Relaxed structures: Ag(001) on Cu2O(111) (cuprite structure)

The metal film is strained to fit the substrate, and the learned potential PET-MAD placed it. DFT then relaxed the substrate's upper half and the film's two nearest planes, with the rest of the film rigid.

The substrate's slab alone (64 Cu and 32 O atoms), relaxed in r2SCAN+rVV10:
96
Lattice="5.9805 0 0 0 20.7172 0 0 0 27.248" pbc="T T F"
O 3.434 5.028 5.5
O 0.444 10.207 5.5
O 3.434 15.386 5.5
O 0.444 20.566 5.5
Cu 3.418 3.344 6.139
Cu 0.428 8.524 6.139
Cu 3.418 13.703 6.139
Cu 0.428 18.882 6.139
Cu 4.92 0.591 6.181
Cu 1.82 0.795 6.198
Cu 1.93 5.77 6.181
Cu 4.81 5.974 6.198
Cu 4.92 10.95 6.181
Cu 1.82 11.153 6.198
Cu 1.93 16.129 6.181
Cu 4.81 16.333 6.198
Cu 1.068 3.242 6.388
Cu 4.058 8.421 6.388
Cu 1.068 13.601 6.388
Cu 4.058 18.78 6.388
O 3.425 1.579 6.677
O 0.435 6.758 6.677
O 3.425 11.937 6.677
O 0.435 17.117 6.677
O 5.958 3.451 7.92
O 2.968 8.63 7.92
O 5.958 13.809 7.92
O 2.968 18.989 7.92
Cu 3.154 1.663 8.526
Cu 0.164 6.842 8.526
Cu 3.154 12.022 8.526
Cu 0.164 17.201 8.526
Cu 0.027 1.746 8.591
Cu 4.501 4.321 8.583
Cu 3.017 6.925 8.591
Cu 1.51 9.5 8.583
Cu 0.027 12.104 8.591
Cu 4.501 14.679 8.583
Cu 3.017 17.284 8.591
Cu 1.51 19.859 8.583
Cu 1.445 4.311 8.654
Cu 4.435 9.49 8.654
Cu 1.445 14.669 8.654
Cu 4.435 19.849 8.654
O 0 0 9.155
O 2.99 5.179 9.155
O 0 10.359 9.155
O 2.99 15.538 9.155
O 2.966 1.732 10.337
O 0.016 6.961 10.325
O 2.858 12.109 10.33
O 5.883 17.266 10.335
Cu 4.485 2.67 10.832
Cu 2.935 10.336 10.836
Cu 4.409 12.985 10.819
Cu 1.439 18.182 10.816
Cu 1.469 2.626 10.906
Cu 1.556 7.769 10.913
Cu 4.489 7.785 10.945
Cu 1.332 12.942 10.924
Cu 5.855 15.521 10.918
Cu 4.371 18.134 10.918
Cu 2.917 20.715 10.946
Cu 3.013 5.144 11.014
Cu 0.014 5.233 10.959
Cu 5.71 10.422 11
Cu 2.767 15.454 10.989
Cu 5.879 20.586 11.004
O 0.002 3.505 11.548
O 3.021 8.65 11.584
O 5.861 13.822 11.621
O 2.912 19.004 11.609
O 5.317 10.471 12.841
O 2.498 15.345 12.832
O 3.024 5.069 12.871
O 5.755 20.418 12.862
Cu 5.522 2.628 13.148
Cu 2.07 9.312 13.066
Cu 4.572 6.048 13.165
Cu 1.501 6.098 13.166
Cu 5.719 8.693 13.237
Cu 4.885 13.543 13.231
Cu 2.243 18.212 13.191
Cu 4.223 0.644 13.316
Cu 1.276 0.72 13.257
Cu 2.99 3.246 13.256
Cu 0.969 16.194 13.421
Cu 4.039 16.196 13.38
Cu 5.726 18.642 13.386
Cu 0.834 11.309 13.504
Cu 3.77 11.279 13.467
Cu 2.473 13.629 13.489
O 0.031 6.993 13.745
O 2.762 1.547 13.874
O 5.487 16.991 14.1
O 2.31 12.014 14.262

The substrate's slab alone (64 Cu and 32 O atoms), relaxed in r2SCAN+rVV10:
96
Lattice="5.9805 0 0 0 20.7172 0 0 0 27.248" pbc="T T F"
O 3.434 5.028 5.5
O 0.444 10.207 5.5
O 3.434 15.386 5.5
O 0.444 20.566 5.5
Cu 3.418 3.344 6.139
Cu 0.428 8.524 6.139
Cu 3.418 13.703 6.139
Cu 0.428 18.882 6.139
Cu 4.92 0.591 6.181
Cu 1.82 0.795 6.198
Cu 1.93 5.77 6.181
Cu 4.81 5.974 6.198
Cu 4.92 10.95 6.181
Cu 1.82 11.153 6.198
Cu 1.93 16.129 6.181
Cu 4.81 16.333 6.198
Cu 1.068 3.242 6.388
Cu 4.058 8.421 6.388
Cu 1.068 13.601 6.388
Cu 4.058 18.78 6.388
O 3.425 1.579 6.677
O 0.435 6.758 6.677
O 3.425 11.937 6.677
O 0.435 17.117 6.677
O 5.958 3.451 7.92
O 2.968 8.63 7.92
O 5.958 13.809 7.92
O 2.968 18.989 7.92
Cu 3.154 1.663 8.526
Cu 0.164 6.842 8.526
Cu 3.154 12.022 8.526
Cu 0.164 17.201 8.526
Cu 0.027 1.746 8.591
Cu 4.501 4.321 8.583
Cu 3.017 6.925 8.591
Cu 1.51 9.5 8.583
Cu 0.027 12.104 8.591
Cu 4.501 14.679 8.583
Cu 3.017 17.284 8.591
Cu 1.51 19.859 8.583
Cu 1.445 4.311 8.654
Cu 4.435 9.49 8.654
Cu 1.445 14.669 8.654
Cu 4.435 19.849 8.654
O 0 0 9.155
O 2.99 5.179 9.155
O 0 10.359 9.155
O 2.99 15.538 9.155
O 2.962 1.743 10.332
O 5.952 6.922 10.332
O 2.962 12.102 10.332
O 5.952 17.281 10.332
Cu 4.517 2.598 10.844
Cu 1.527 7.777 10.844
Cu 4.517 12.957 10.844
Cu 1.527 18.136 10.844
Cu 1.454 2.595 10.927
Cu 5.933 5.176 10.917
Cu 4.445 7.774 10.927
Cu 2.943 10.355 10.917
Cu 1.454 12.954 10.927
Cu 5.933 15.534 10.917
Cu 4.445 18.133 10.927
Cu 2.943 20.713 10.917
Cu 5.803 0.052 11.001
Cu 2.813 5.231 11.001
Cu 5.803 10.41 11.001
Cu 2.813 15.59 11.001
O 5.978 3.466 11.591
O 2.987 8.646 11.591
O 5.978 13.825 11.591
O 2.987 19.004 11.591
O 5.529 0.118 12.847
O 2.539 5.297 12.847
O 5.529 10.476 12.847
O 2.539 15.655 12.847
Cu 4.896 3.625 13.129
Cu 1.905 8.804 13.129
Cu 4.896 13.983 13.129
Cu 1.905 19.163 13.129
Cu 1.152 0.903 13.317
Cu 4.035 1.106 13.333
Cu 4.142 6.083 13.317
Cu 1.045 6.286 13.333
Cu 1.152 11.262 13.317
Cu 4.035 11.465 13.333
Cu 4.142 16.441 13.317
Cu 1.045 16.644 13.333
Cu 2.547 3.526 13.378
Cu 5.537 8.705 13.378
Cu 2.547 13.885 13.378
Cu 5.537 19.064 13.378
O 2.531 1.84 14.016
O 5.521 7.02 14.016
O 2.531 12.199 14.016
O 5.521 17.378 14.016

The strained film alone (56 Ag atoms), relaxed in r2SCAN+rVV10:
56
Lattice="5.9805 0 0 0 20.7172 0 0 0 27.248" pbc="T T F"
Ag 1.737 1.82 16.389
Ag 4.728 1.82 16.389
Ag 1.737 4.78 16.389
Ag 4.728 4.78 16.389
Ag 1.737 7.739 16.389
Ag 4.728 7.739 16.389
Ag 1.737 10.699 16.389
Ag 4.728 10.699 16.389
Ag 1.737 13.659 16.389
Ag 4.728 13.659 16.389
Ag 1.737 16.618 16.389
Ag 4.728 16.618 16.389
Ag 1.737 19.578 16.389
Ag 4.728 19.578 16.389
Ag 0.243 0.341 18.295
Ag 3.233 0.341 18.295
Ag 0.243 3.3 18.295
Ag 3.233 3.3 18.295
Ag 0.243 6.26 18.295
Ag 3.233 6.26 18.295
Ag 0.243 9.22 18.295
Ag 3.233 9.22 18.295
Ag 0.243 12.179 18.295
Ag 3.233 12.179 18.295
Ag 0.243 15.139 18.295
Ag 3.233 15.139 18.295
Ag 0.243 18.098 18.295
Ag 3.233 18.098 18.295
Ag 1.74 1.822 20.25
Ag 4.73 1.822 20.25
Ag 1.74 4.782 20.25
Ag 4.73 4.782 20.25
Ag 1.74 7.741 20.25
Ag 4.73 7.741 20.25
Ag 1.74 10.701 20.25
Ag 4.73 10.701 20.25
Ag 1.74 13.661 20.25
Ag 4.73 13.661 20.25
Ag 1.74 16.62 20.25
Ag 4.73 16.62 20.25
Ag 1.74 19.58 20.25
Ag 4.73 19.58 20.25
Ag 0.245 0.342 22.288
Ag 3.235 0.342 22.288
Ag 0.245 3.302 22.288
Ag 3.235 3.302 22.288
Ag 0.245 6.262 22.288
Ag 3.235 6.262 22.288
Ag 0.245 9.221 22.288
Ag 3.235 9.221 22.288
Ag 0.245 12.181 22.288
Ag 3.235 12.181 22.288
Ag 0.245 15.14 22.288
Ag 3.235 15.14 22.288
Ag 0.245 18.1 22.288
Ag 3.235 18.1 22.288
